Relaxed structures from a DFT study of the reaction SiHCl3(g) → SiCl3* + H* (dissociative adsorption) at the two atoms of one dimer (bare Si and bare Si) on otherwise Cl-covered Si(001)-2×1

They can include metastable forms, forms that only their symmetry keeps from distorting, and reference structures, such as a clean host or a free molecule. Many lattices were held, and may come from another functional. Learned potentials proposed many of the starting structures, and made any amorphous part.

A slab (17 Cl, 33 H and 113 Si atoms), relaxed in r2SCAN+rVV10 with the first 64 atoms held:
163
Lattice="15.3748 0 0 0 15.3748 0 0 0 27.5" pbc="T T F"
H 1.922 0.789 6
H 5.766 0.789 6
H 9.609 0.789 6
H 13.453 0.789 6
H 1.922 3.055 6
H 5.766 3.055 6
H 9.609 3.055 6
H 13.453 3.055 6
H 1.922 4.633 6
H 5.766 4.633 6
H 9.609 4.633 6
H 13.453 4.633 6
H 1.922 6.899 6
H 5.766 6.899 6
H 9.609 6.899 6
H 13.453 6.899 6
H 1.922 8.476 6
H 5.766 8.476 6
H 9.609 8.476 6
H 13.453 8.476 6
H 1.922 10.742 6
H 5.766 10.742 6
H 9.609 10.742 6
H 13.453 10.742 6
H 1.922 12.32 6
H 5.766 12.32 6
H 9.609 12.32 6
H 13.453 12.32 6
H 1.922 14.586 6
H 5.766 14.586 6
H 9.609 14.586 6
H 13.453 14.586 6
Si 1.922 1.922 6.968
Si 5.766 1.922 6.968
Si 9.609 1.922 6.968
Si 13.453 1.922 6.968
Si 1.922 5.766 6.968
Si 5.766 5.766 6.968
Si 9.609 5.766 6.968
Si 13.453 5.766 6.968
Si 1.922 9.609 6.968
Si 5.766 9.609 6.968
Si 9.609 9.609 6.968
Si 13.453 9.609 6.968
Si 1.922 13.453 6.968
Si 5.766 13.453 6.968
Si 9.609 13.453 6.968
Si 13.453 13.453 6.968
Si 0 1.922 8.327
Si 3.844 1.922 8.327
Si 7.687 1.922 8.327
Si 11.531 1.922 8.327
Si 0 5.766 8.327
Si 3.844 5.766 8.327
Si 7.687 5.766 8.327
Si 11.531 5.766 8.327
Si 0 9.609 8.327
Si 3.844 9.609 8.327
Si 7.687 9.609 8.327
Si 11.531 9.609 8.327
Si 0 13.453 8.327
Si 3.844 13.453 8.327
Si 7.687 13.453 8.327
Si 11.531 13.453 8.327
Si 3.872 0 9.682
Si 7.657 0 9.68
Si 11.567 0 9.678
Si 15.345 0 9.682
Si 3.873 3.845 9.685
Si 7.651 3.842 9.677
Si 11.563 3.845 9.682
Si 15.339 3.845 9.686
Si 3.874 7.687 9.684
Si 7.667 7.687 9.687
Si 11.563 7.687 9.687
Si 15.34 7.687 9.685
Si 3.873 11.529 9.685
Si 7.652 11.533 9.677
Si 11.564 11.53 9.681
Si 15.339 11.53 9.686
Si 9.602 3.837 10.946
Si 9.604 11.538 10.944
Si 1.922 0 10.962
Si 9.614 0 10.95
Si 1.919 3.844 10.961
Si 1.921 7.687 10.96
Si 9.615 7.687 10.975
Si 1.92 11.531 10.961
Si 5.765 0 11.112
Si 13.455 0 11.115
Si 5.767 3.846 11.118
Si 13.448 3.852 11.126
Si 5.772 7.687 11.113
Si 13.452 7.687 11.126
Si 5.768 11.529 11.117
Si 13.449 11.523 11.125
Si 1.922 1.922 12.283
Si 9.617 1.919 12.266
Si 9.638 5.749 12.282
Si 1.919 5.766 12.282
Si 1.919 9.609 12.282
Si 9.641 9.626 12.279
Si 1.922 13.452 12.283
Si 9.616 13.455 12.265
Si 5.763 1.921 12.509
Si 13.452 1.923 12.51
Si 5.769 5.773 12.517
Si 13.43 5.771 12.533
Si 5.769 9.602 12.516
Si 13.431 9.604 12.532
Si 5.764 13.453 12.509
Si 13.453 13.452 12.51
Si 7.787 1.916 13.738
Si 7.788 13.455 13.739
Si 0.092 1.922 13.762
Si 3.751 1.922 13.764
Si 11.437 1.927 13.756
Si 7.788 5.741 13.773
Si 0.087 5.769 13.762
Si 3.749 5.765 13.761
Si 11.418 5.829 13.805
Si 11.42 9.546 13.803
Si 0.088 9.606 13.762
Si 3.75 9.61 13.761
Si 7.791 9.633 13.767
Si 11.437 13.448 13.754
Si 0.092 13.452 13.762
Si 3.752 13.453 13.764
Si 8.773 7.688 14.623
Si 0.71 0 14.974
Si 3.129 0 14.975
Si 8.402 -0.001 14.958
Si 10.818 0 14.962
Si 0.709 3.846 14.971
Si 3.128 3.844 14.974
Si 8.419 3.818 14.965
Si 10.843 3.858 14.969
Si 0.713 7.687 14.978
Si 3.134 7.687 14.971
Si 0.71 11.528 14.971
Si 3.128 11.531 14.974
Si 10.846 11.517 14.967
Si 8.422 11.552 14.966
Si 11.012 7.688 15.24
Cl 0.003 -0.001 16.906
Cl 3.833 0 16.909
Cl 11.511 0.001 16.9
Cl 0.013 3.842 16.907
Cl 7.595 3.777 16.853
Cl 11.559 3.816 16.902
Cl 3.822 3.851 16.911
Cl 3.891 7.688 16.89
Cl 15.368 7.687 16.908
H 7.986 7.761 16.859
Cl 0.015 11.531 16.908
Cl 3.823 11.526 16.912
Cl 7.601 11.573 16.856
Cl 11.572 11.569 16.895
Cl 7.692 15.369 16.89
Si 8.359 7.742 18.308
Cl 9.426 6.074 18.69
Cl 9.502 9.348 18.729
Cl 6.642 7.772 19.373

A slab (17 Cl, 33 H and 113 Si atoms), relaxed in r2SCAN+rVV10 with the first 64 atoms held:
163
Lattice="15.3748 0 0 0 15.3748 0 0 0 27.5" pbc="T T F"
H 1.922 0.789 6
H 5.766 0.789 6
H 9.609 0.789 6
H 13.453 0.789 6
H 1.922 3.055 6
H 5.766 3.055 6
H 9.609 3.055 6
H 13.453 3.055 6
H 1.922 4.633 6
H 5.766 4.633 6
H 9.609 4.633 6
H 13.453 4.633 6
H 1.922 6.899 6
H 5.766 6.899 6
H 9.609 6.899 6
H 13.453 6.899 6
H 1.922 8.476 6
H 5.766 8.476 6
H 9.609 8.476 6
H 13.453 8.476 6
H 1.922 10.742 6
H 5.766 10.742 6
H 9.609 10.742 6
H 13.453 10.742 6
H 1.922 12.32 6
H 5.766 12.32 6
H 9.609 12.32 6
H 13.453 12.32 6
H 1.922 14.586 6
H 5.766 14.586 6
H 9.609 14.586 6
H 13.453 14.586 6
Si 1.922 1.922 6.968
Si 5.766 1.922 6.968
Si 9.609 1.922 6.968
Si 13.453 1.922 6.968
Si 1.922 5.766 6.968
Si 5.766 5.766 6.968
Si 9.609 5.766 6.968
Si 13.453 5.766 6.968
Si 1.922 9.609 6.968
Si 5.766 9.609 6.968
Si 9.609 9.609 6.968
Si 13.453 9.609 6.968
Si 1.922 13.453 6.968
Si 5.766 13.453 6.968
Si 9.609 13.453 6.968
Si 13.453 13.453 6.968
Si 0 1.922 8.327
Si 3.844 1.922 8.327
Si 7.687 1.922 8.327
Si 11.531 1.922 8.327
Si 0 5.766 8.327
Si 3.844 5.766 8.327
Si 7.687 5.766 8.327
Si 11.531 5.766 8.327
Si 0 9.609 8.327
Si 3.844 9.609 8.327
Si 7.687 9.609 8.327
Si 11.531 9.609 8.327
Si 0 13.453 8.327
Si 3.844 13.453 8.327
Si 7.687 13.453 8.327
Si 11.531 13.453 8.327
Si 3.871 0 9.683
Si 7.649 0 9.673
Si 11.567 0.001 9.676
Si 15.347 -0.001 9.681
Si 3.87 3.842 9.678
Si 7.662 3.844 9.679
Si 11.568 3.845 9.683
Si 15.338 3.847 9.688
Si 3.876 7.688 9.684
Si 7.667 7.688 9.687
Si 11.561 7.688 9.69
Si 15.338 7.688 9.689
Si 3.869 11.532 9.68
Si 7.659 11.531 9.678
Si 11.565 11.529 9.684
Si 15.337 11.528 9.689
Si 9.605 0.004 10.933
Si 1.919 3.84 10.959
Si 9.616 3.848 10.957
Si 1.921 7.687 10.961
Si 9.615 7.69 10.982
Si 1.917 11.531 10.962
Si 9.611 11.528 10.956
Si 1.921 15.373 10.966
Si 5.763 0 11.113
Si 13.458 -0.001 11.111
Si 5.766 3.834 11.099
Si 13.448 3.857 11.135
Si 5.772 7.688 11.113
Si 13.447 7.689 11.135
Si 5.765 11.538 11.101
Si 13.446 11.517 11.136
Si 9.607 13.464 12.248
Si 1.922 1.921 12.285
Si 9.604 1.916 12.254
Si 1.921 5.762 12.277
Si 9.625 5.758 12.296
Si 1.916 9.609 12.282
Si 9.612 9.622 12.3
Si 1.921 13.45 12.288
Si 5.767 1.922 12.507
Si 13.458 1.92 12.507
Si 5.777 5.749 12.488
Si 5.775 9.624 12.495
Si 5.763 13.453 12.504
Si 13.454 13.453 12.51
Si 13.441 5.781 12.554
Si 13.435 9.595 12.557
Si 7.788 1.923 13.745
Si 11.429 1.909 13.723
Si 7.783 5.744 13.742
Si 3.769 5.751 13.732
Si 3.765 9.623 13.737
Si 7.789 13.459 13.729
Si 11.424 13.462 13.728
Si 0.093 1.922 13.768
Si 3.755 1.919 13.761
Si 0.105 5.77 13.778
Si 11.42 5.78 13.831
Si 0.099 9.597 13.784
Si 7.776 9.625 13.761
Si 11.406 9.601 13.827
Si 0.09 13.45 13.768
Si 3.754 13.451 13.767
Si 3.201 7.685 14.93
Si 3.131 -0.001 14.977
Si 8.396 0 14.952
Si 10.811 0 14.953
Si 0.725 3.842 14.977
Si 3.141 3.845 14.966
Si 8.41 3.832 14.978
Si 10.843 3.805 14.971
Si 0.791 7.681 14.978
Si 8.314 7.676 14.952
Si 0.716 11.527 14.978
Si 3.132 11.526 14.973
Si 8.383 11.557 14.976
Si 10.823 11.569 14.983
Si 0.711 15.373 14.977
Si 10.723 7.691 15.067
H 7.725 7.65 16.316
Cl 11.732 3.643 16.821
Cl 3.981 7.684 16.837
Cl 7.5 11.68 16.833
Cl 11.723 11.717 16.829
Cl 3.83 0.002 16.912
Cl 7.686 0.009 16.883
Cl 0.061 3.838 16.924
Cl 7.626 3.803 16.882
Cl 3.837 3.858 16.902
Cl 0.043 11.52 16.922
Cl 3.799 11.51 16.918
Cl 0.005 15.373 16.91
Cl 11.507 15.371 16.888
Cl 0.266 7.654 16.964
Si 10.812 7.798 17.417
Cl 9.607 9.348 17.98
Cl 9.94 6.133 18.2
Cl 12.63 8.072 18.27

A slab (17 Cl, 33 H and 113 Si atoms), relaxed in r2SCAN+rVV10 with the first 64 atoms held:
163
Lattice="15.3748 0 0 0 15.3748 0 0 0 27.5" pbc="T T F"
H 1.922 0.789 6
H 5.766 0.789 6
H 9.609 0.789 6
H 13.453 0.789 6
H 1.922 3.055 6
H 5.766 3.055 6
H 9.609 3.055 6
H 13.453 3.055 6
H 1.922 4.633 6
H 5.766 4.633 6
H 9.609 4.633 6
H 13.453 4.633 6
H 1.922 6.899 6
H 5.766 6.899 6
H 9.609 6.899 6
H 13.453 6.899 6
H 1.922 8.476 6
H 5.766 8.476 6
H 9.609 8.476 6
H 13.453 8.476 6
H 1.922 10.742 6
H 5.766 10.742 6
H 9.609 10.742 6
H 13.453 10.742 6
H 1.922 12.32 6
H 5.766 12.32 6
H 9.609 12.32 6
H 13.453 12.32 6
H 1.922 14.586 6
H 5.766 14.586 6
H 9.609 14.586 6
H 13.453 14.586 6
Si 1.922 1.922 6.968
Si 5.766 1.922 6.968
Si 9.609 1.922 6.968
Si 13.453 1.922 6.968
Si 1.922 5.766 6.968
Si 5.766 5.766 6.968
Si 9.609 5.766 6.968
Si 13.453 5.766 6.968
Si 1.922 9.609 6.968
Si 5.766 9.609 6.968
Si 9.609 9.609 6.968
Si 13.453 9.609 6.968
Si 1.922 13.453 6.968
Si 5.766 13.453 6.968
Si 9.609 13.453 6.968
Si 13.453 13.453 6.968
Si 0 1.922 8.327
Si 3.844 1.922 8.327
Si 7.687 1.922 8.327
Si 11.531 1.922 8.327
Si 0 5.766 8.327
Si 3.844 5.766 8.327
Si 7.687 5.766 8.327
Si 11.531 5.766 8.327
Si 0 9.609 8.327
Si 3.844 9.609 8.327
Si 7.687 9.609 8.327
Si 11.531 9.609 8.327
Si 0 13.453 8.327
Si 3.844 13.453 8.327
Si 7.687 13.453 8.327
Si 11.531 13.453 8.327
Si 3.876 0 9.684
Si 7.659 0 9.684
Si 11.561 0 9.684
Si 15.344 0 9.682
Si 3.874 3.844 9.684
Si 7.654 3.842 9.679
Si 11.562 3.842 9.681
Si 15.338 3.846 9.687
Si 3.873 7.687 9.682
Si 7.663 7.687 9.682
Si 11.566 7.687 9.682
Si 15.341 7.687 9.683
Si 3.873 11.531 9.684
Si 7.654 11.533 9.678
Si 11.564 11.533 9.679
Si 15.338 11.529 9.687
Si 9.608 11.539 10.946
Si 1.922 -0.001 10.96
Si 9.61 0.001 10.967
Si 1.92 3.845 10.96
Si 9.606 3.836 10.951
Si 1.92 7.687 10.959
Si 9.614 7.687 10.961
Si 1.92 11.53 10.96
Si 5.768 0 11.119
Si 13.454 0 11.115
Si 5.767 3.844 11.117
Si 13.446 3.853 11.127
Si 5.769 7.686 11.11
Si 13.454 7.686 11.122
Si 5.767 11.53 11.116
Si 13.446 11.521 11.127
Si 1.922 1.922 12.279
Si 9.614 1.925 12.285
Si 1.918 5.766 12.282
Si 9.644 5.755 12.269
Si 1.919 9.608 12.281
Si 9.645 9.622 12.264
Si 1.922 13.452 12.282
Si 9.614 13.45 12.281
Si 5.769 1.924 12.517
Si 13.452 1.922 12.51
Si 5.77 5.771 12.512
Si 13.425 5.774 12.531
Si 5.768 9.603 12.51
Si 13.425 9.599 12.53
Si 5.767 13.451 12.515
Si 13.452 13.452 12.51
Si 7.8 5.748 13.742
Si 7.801 9.623 13.733
Si 0.093 1.922 13.759
Si 3.751 1.922 13.761
Si 7.785 1.925 13.768
Si 11.443 1.929 13.766
Si 0.083 5.767 13.758
Si 3.751 5.766 13.76
Si 11.414 5.854 13.8
Si 11.413 9.515 13.798
Si 0.084 9.606 13.756
Si 3.751 9.609 13.761
Si 11.442 13.446 13.764
Si 0.092 13.452 13.76
Si 3.751 13.453 13.763
Si 7.784 13.451 13.763
Si 8.695 7.688 14.718
Si 10.852 11.496 14.947
Si 0.71 0 14.971
Si 3.129 0.001 14.973
Si 8.406 -0.001 14.974
Si 10.825 -0.001 14.972
Si 0.71 3.846 14.969
Si 3.129 3.845 14.971
Si 8.436 3.846 14.969
Si 10.854 3.876 14.955
Si 0.706 7.687 14.971
Si 3.124 7.687 14.968
Si 0.709 11.526 14.968
Si 3.128 11.53 14.971
Si 8.433 11.527 14.956
Si 11.003 7.684 15.278
Cl 0.006 -0.001 16.906
Cl 3.83 0.004 16.909
Cl 11.517 -0.001 16.911
Cl 0.013 3.84 16.906
Cl 3.838 3.849 16.906
Cl 7.722 3.888 16.908
Cl 11.536 3.867 16.905
Cl -0.001 7.687 16.906
Cl 3.833 7.69 16.91
Cl 7.477 7.686 16.89
Cl 0.008 11.531 16.904
Cl 3.835 11.528 16.907
Cl 7.711 11.482 16.901
Cl 11.529 11.505 16.903
Cl 7.703 15.369 16.91
H 9.774 9.255 17.74
Si 8.888 8.272 18.358
Cl 9.838 6.609 18.96
Cl 7.764 9.052 19.837

A slab (17 Cl, 33 H and 113 Si atoms), relaxed in r2SCAN+rVV10 with the first 64 atoms held:
163
Lattice="15.3748 0 0 0 15.3748 0 0 0 27.5" pbc="T T F"
H 1.922 0.789 6
H 5.766 0.789 6
H 9.609 0.789 6
H 13.453 0.789 6
H 1.922 3.055 6
H 5.766 3.055 6
H 9.609 3.055 6
H 13.453 3.055 6
H 1.922 4.633 6
H 5.766 4.633 6
H 9.609 4.633 6
H 13.453 4.633 6
H 1.922 6.899 6
H 5.766 6.899 6
H 9.609 6.899 6
H 13.453 6.899 6
H 1.922 8.476 6
H 5.766 8.476 6
H 9.609 8.476 6
H 13.453 8.476 6
H 1.922 10.742 6
H 5.766 10.742 6
H 9.609 10.742 6
H 13.453 10.742 6
H 1.922 12.32 6
H 5.766 12.32 6
H 9.609 12.32 6
H 13.453 12.32 6
H 1.922 14.586 6
H 5.766 14.586 6
H 9.609 14.586 6
H 13.453 14.586 6
Si 1.922 1.922 6.968
Si 5.766 1.922 6.968
Si 9.609 1.922 6.968
Si 13.453 1.922 6.968
Si 1.922 5.766 6.968
Si 5.766 5.766 6.968
Si 9.609 5.766 6.968
Si 13.453 5.766 6.968
Si 1.922 9.609 6.968
Si 5.766 9.609 6.968
Si 9.609 9.609 6.968
Si 13.453 9.609 6.968
Si 1.922 13.453 6.968
Si 5.766 13.453 6.968
Si 9.609 13.453 6.968
Si 13.453 13.453 6.968
Si 0 1.922 8.327
Si 3.844 1.922 8.327
Si 7.687 1.922 8.327
Si 11.531 1.922 8.327
Si 0 5.766 8.327
Si 3.844 5.766 8.327
Si 7.687 5.766 8.327
Si 11.531 5.766 8.327
Si 0 9.609 8.327
Si 3.844 9.609 8.327
Si 7.687 9.609 8.327
Si 11.531 9.609 8.327
Si 0 13.453 8.327
Si 3.844 13.453 8.327
Si 7.687 13.453 8.327
Si 11.531 13.453 8.327
Si 3.874 0 9.682
Si 7.657 0 9.685
Si 11.558 0 9.684
Si 15.342 0 9.685
Si 3.88 3.846 9.687
Si 7.656 3.842 9.681
Si 11.564 3.841 9.678
Si 15.345 3.844 9.685
Si 3.877 7.687 9.683
Si 7.652 7.687 9.682
Si 11.554 7.687 9.682
Si 15.345 7.687 9.682
Si 3.88 11.529 9.687
Si 7.654 11.533 9.68
Si 11.565 11.534 9.677
Si 15.345 11.531 9.684
Si 9.612 3.836 10.95
Si 9.611 11.541 10.945
Si 1.921 0 10.961
Si 9.608 0 10.968
Si 1.924 3.845 10.961
Si 1.923 7.688 10.96
Si 9.603 7.686 10.96
Si 1.924 11.531 10.961
Si 5.764 0 11.116
Si 13.449 0 11.119
Si 13.45 3.844 11.117
Si 5.772 3.853 11.127
Si 5.763 7.687 11.122
Si 13.449 7.687 11.109
Si 5.772 11.522 11.127
Si 13.451 11.531 11.116
Si 1.922 1.923 12.282
Si 9.606 1.924 12.284
Si 1.925 5.767 12.282
Si 9.572 5.754 12.269
Si 1.925 9.609 12.282
Si 9.571 9.623 12.26
Si 9.605 13.449 12.284
Si 1.922 13.453 12.283
Si 5.765 1.923 12.511
Si 13.449 1.923 12.516
Si 5.791 5.774 12.532
Si 13.447 5.772 12.51
Si 5.791 9.6 12.531
Si 13.45 9.603 12.508
Si 5.765 13.452 12.511
Si 13.45 13.451 12.516
Si 11.416 5.747 13.741
Si 11.415 9.624 13.729
Si 0.091 1.922 13.761
Si 3.75 1.923 13.763
Si 7.775 1.929 13.765
Si 11.433 1.925 13.769
Si 0.091 5.766 13.759
Si 3.758 5.767 13.759
Si 7.803 5.853 13.801
Si 7.805 9.517 13.795
Si 0.091 9.609 13.76
Si 3.758 9.607 13.759
Si 7.775 13.446 13.766
Si 0.091 13.453 13.762
Si 3.75 13.452 13.763
Si 11.434 13.452 13.767
Si 10.517 7.689 14.708
Si 8.368 11.495 14.947
Si 0.711 0.001 14.973
Si 3.129 0.001 14.973
Si 8.391 0 14.972
Si 10.809 0 14.975
Si 0.71 3.845 14.97
Si 3.129 3.848 14.972
Si 10.782 3.845 14.97
Si 8.364 3.875 14.955
Si 0.718 7.687 14.967
Si 3.136 7.687 14.972
Si 0.711 11.531 14.971
Si 3.13 11.528 14.971
Si 10.784 11.526 14.956
Si 8.214 7.687 15.275
Cl 0.008 0.001 16.908
Cl 3.827 0.001 16.91
Cl 3.82 3.847 16.911
Cl 7.676 3.86 16.902
Cl 11.494 3.891 16.908
Cl 15.372 3.851 16.903
Cl 0.009 7.686 16.909
Cl 3.846 7.689 16.906
Cl 11.754 7.693 16.875
Cl 0 11.527 16.905
Cl 3.827 11.532 16.909
Cl 7.692 11.495 16.904
Cl 11.499 11.474 16.902
Cl 7.693 15.372 16.909
Cl 11.512 15.371 16.912
H 9.447 9.229 17.763
Si 10.338 8.232 18.352
Cl 9.393 6.55 18.905
Cl 11.459 8.977 19.852

A slab (17 Cl, 33 H and 113 Si atoms), relaxed in r2SCAN+rVV10 with the first 64 atoms held:
163
Lattice="15.3748 0 0 0 15.3748 0 0 0 27.5" pbc="T T F"
H 1.922 0.789 6
H 5.766 0.789 6
H 9.609 0.789 6
H 13.453 0.789 6
H 1.922 3.055 6
H 5.766 3.055 6
H 9.609 3.055 6
H 13.453 3.055 6
H 1.922 4.633 6
H 5.766 4.633 6
H 9.609 4.633 6
H 13.453 4.633 6
H 1.922 6.899 6
H 5.766 6.899 6
H 9.609 6.899 6
H 13.453 6.899 6
H 1.922 8.476 6
H 5.766 8.476 6
H 9.609 8.476 6
H 13.453 8.476 6
H 1.922 10.742 6
H 5.766 10.742 6
H 9.609 10.742 6
H 13.453 10.742 6
H 1.922 12.32 6
H 5.766 12.32 6
H 9.609 12.32 6
H 13.453 12.32 6
H 1.922 14.586 6
H 5.766 14.586 6
H 9.609 14.586 6
H 13.453 14.586 6
Si 1.922 1.922 6.968
Si 5.766 1.922 6.968
Si 9.609 1.922 6.968
Si 13.453 1.922 6.968
Si 1.922 5.766 6.968
Si 5.766 5.766 6.968
Si 9.609 5.766 6.968
Si 13.453 5.766 6.968
Si 1.922 9.609 6.968
Si 5.766 9.609 6.968
Si 9.609 9.609 6.968
Si 13.453 9.609 6.968
Si 1.922 13.453 6.968
Si 5.766 13.453 6.968
Si 9.609 13.453 6.968
Si 13.453 13.453 6.968
Si 0 1.922 8.327
Si 3.844 1.922 8.327
Si 7.687 1.922 8.327
Si 11.531 1.922 8.327
Si 0 5.766 8.327
Si 3.844 5.766 8.327
Si 7.687 5.766 8.327
Si 11.531 5.766 8.327
Si 0 9.609 8.327
Si 3.844 9.609 8.327
Si 7.687 9.609 8.327
Si 11.531 9.609 8.327
Si 0 13.453 8.327
Si 3.844 13.453 8.327
Si 7.687 13.453 8.327
Si 11.531 13.453 8.327
Si 3.875 0 9.684
Si 7.661 0 9.685
Si 11.563 0 9.683
Si 15.345 0 9.683
Si 3.872 3.844 9.684
Si 7.651 3.84 9.675
Si 11.562 3.842 9.678
Si 15.337 3.845 9.687
Si 3.874 7.687 9.684
Si 7.666 7.687 9.686
Si 11.561 7.687 9.686
Si 15.34 7.687 9.685
Si 3.872 11.53 9.684
Si 7.651 11.535 9.675
Si 11.564 11.533 9.677
Si 15.338 11.529 9.687
Si 9.603 3.832 10.939
Si 9.605 11.544 10.937
Si 1.923 0 10.962
Si 9.613 0.001 10.965
Si 1.919 3.843 10.961
Si 1.92 7.687 10.959
Si 9.614 7.688 10.977
Si 1.92 11.53 10.961
Si 5.768 0 11.117
Si 13.454 0 11.116
Si 5.766 3.843 11.117
Si 13.444 3.851 11.126
Si 5.771 7.687 11.114
Si 13.451 7.687 11.124
Si 5.766 11.531 11.117
Si 13.444 11.524 11.125
Si 1.923 1.922 12.283
Si 9.614 1.925 12.278
Si 9.633 5.742 12.272
Si 1.917 5.765 12.281
Si 1.919 9.608 12.281
Si 9.634 9.635 12.271
Si 9.616 13.45 12.276
Si 1.923 13.452 12.283
Si 5.768 1.923 12.516
Si 13.452 1.923 12.512
Si 5.763 5.77 12.514
Si 13.426 5.772 12.533
Si 5.763 9.604 12.514
Si 13.427 9.603 12.532
Si 5.767 13.452 12.515
Si 13.451 13.452 12.512
Si 0.093 1.923 13.762
Si 3.751 1.922 13.764
Si 7.787 1.923 13.76
Si 11.44 1.928 13.764
Si 7.78 5.729 13.764
Si 0.085 5.765 13.758
Si 3.746 5.766 13.764
Si 11.41 5.825 13.8
Si 11.411 9.549 13.799
Si 0.085 9.609 13.756
Si 3.747 9.608 13.766
Si 7.782 9.645 13.76
Si 11.44 13.445 13.766
Si 0.092 13.452 13.761
Si 3.751 13.453 13.764
Si 7.787 13.453 13.756
Si 8.769 7.687 14.549
Si 0.71 -0.001 14.973
Si 3.129 0 14.975
Si 8.404 0 14.968
Si 10.821 -0.001 14.969
Si 0.711 3.846 14.974
Si 3.131 3.844 14.976
Si 8.433 3.828 14.983
Si 10.848 3.862 14.972
Si 0.699 7.687 14.969
Si 3.118 7.687 14.974
Si 0.709 11.528 14.972
Si 3.128 11.531 14.974
Si 8.432 11.548 14.978
Si 10.847 11.51 14.974
Si 10.969 7.687 15.22
Cl 3.833 -0.001 16.908
Cl 7.692 0.002 16.899
Cl 0.015 3.842 16.91
Cl 3.842 3.855 16.907
Cl 7.716 3.856 16.911
Cl 11.533 3.862 16.914
Cl 3.806 7.681 16.92
Cl 15.343 7.686 16.893
Cl 0.007 11.53 16.905
Cl 3.839 11.521 16.905
Cl 7.703 11.544 16.905
Cl 11.519 11.499 16.921
Cl 0.008 15.373 16.907
Cl 11.521 15.373 16.904
H 6.974 8.315 17.063
Si 7.118 8.277 18.529
Cl 9.054 8.648 19
Cl 6.584 6.441 19.199
Cl 5.912 9.664 19.382
